Computed properties of AcLuS3 (Cmcm)

This crystal was modelled from AcLuSe3 (Cmcm; itself a constructed crystal) by replacing Se by S.

How was it computed?
HSE06: hybrid DFT (our DFT code), gave the structure
r2SCAN: meta-GGA DFT (our DFT code), relaxed for itself
MACE-MPA-0: machine-learned potential, relaxed for itself
r2SCAN+rVV10: meta-GGA DFT (our DFT code), relaxed for itself

Computing times, on virtual CPUs of a shared AMD EPYC server
Method | k-points | One run
HSE06 (our DFT code) | 4×4×2 | 96 s on 2 CPUs
r2SCAN (our DFT code) | 7×7×3 | 1.7 min on 1 CPU
r2SCAN+rVV10 (our DFT code) | 7×7×3 | 54 s on 1 CPU
OFR2 (VASP) | 7×7×3 | not given
HISS (our DFT code) | 4×4×2 | 1.7 min on 2 CPUs
MACE-MPA-0 | n/a | under 1 s on 1 CPU
One run is the wall time to compute the 10-atom cell from scratch, at fixed geometry with those k-points, plus any analysis of its bands, orbitals and charges, which differs between methods. Semilocal runs correct the energies, forces and stresses of HSE06 (our DFT code) and HISS (our DFT code) for a coarse k-mesh, and a single run's time leaves them out.

Spin-orbit coupling is left out of the properties listed below, though the crystal holds Ac. The formation energy's elemental references include the S8 molecule. The HSE06 k-mesh is coarse, which can put its gap about 0.05 eV off.

Where are the atoms?
Orthorhombic, Cmcm (No. 63), with a = 4.003 Å, b = 12.803 Å, c = 9.671 Å
S 4c (0, 0.0774, 1/4), 8f (0, 0.3616, 0.057)
Lu 4a (0, 0, 0)
Ac 4c (0, 0.7452, 1/4)

Ac has 8 S at 2.94 to 3.27 Å; Lu has 6 S at 2.61 to 2.73 Å.

What does the calculation predict?
Property | Method and value
Band gap (eV) | HSE06 gives 1.76, r2SCAN gives 1.27, r2SCAN+rVV10 gives 1.19
Formation energy (eV/atom) | HSE06 gives −2.386, r2SCAN gives −2.494, MACE-MPA-0 gives −2.165, r2SCAN+rVV10 gives −2.564
Volume per atom (Å³) | HSE06 gives 24.78, r2SCAN gives 24.80, MACE-MPA-0 gives 24.64, r2SCAN+rVV10 gives 24.47
Bulk modulus (GPa) | MACE-MPA-0 gives 73
Harmonic-mean electron mass (m_e) | r2SCAN gives 0.483, r2SCAN+rVV10 gives 0.474
Harmonic-mean hole mass (m_e) | r2SCAN gives 0.53, r2SCAN+rVV10 gives 0.53
Shear modulus (GPa) | MACE-MPA-0 gives 35

In HSE06 the gap is indirect. PBEsol in our DFT code disagrees on the band gap, giving 0.67 eV.

What is known of its stability?
At 0 K, HSE06 finds no imaginary vibration at the zone centre.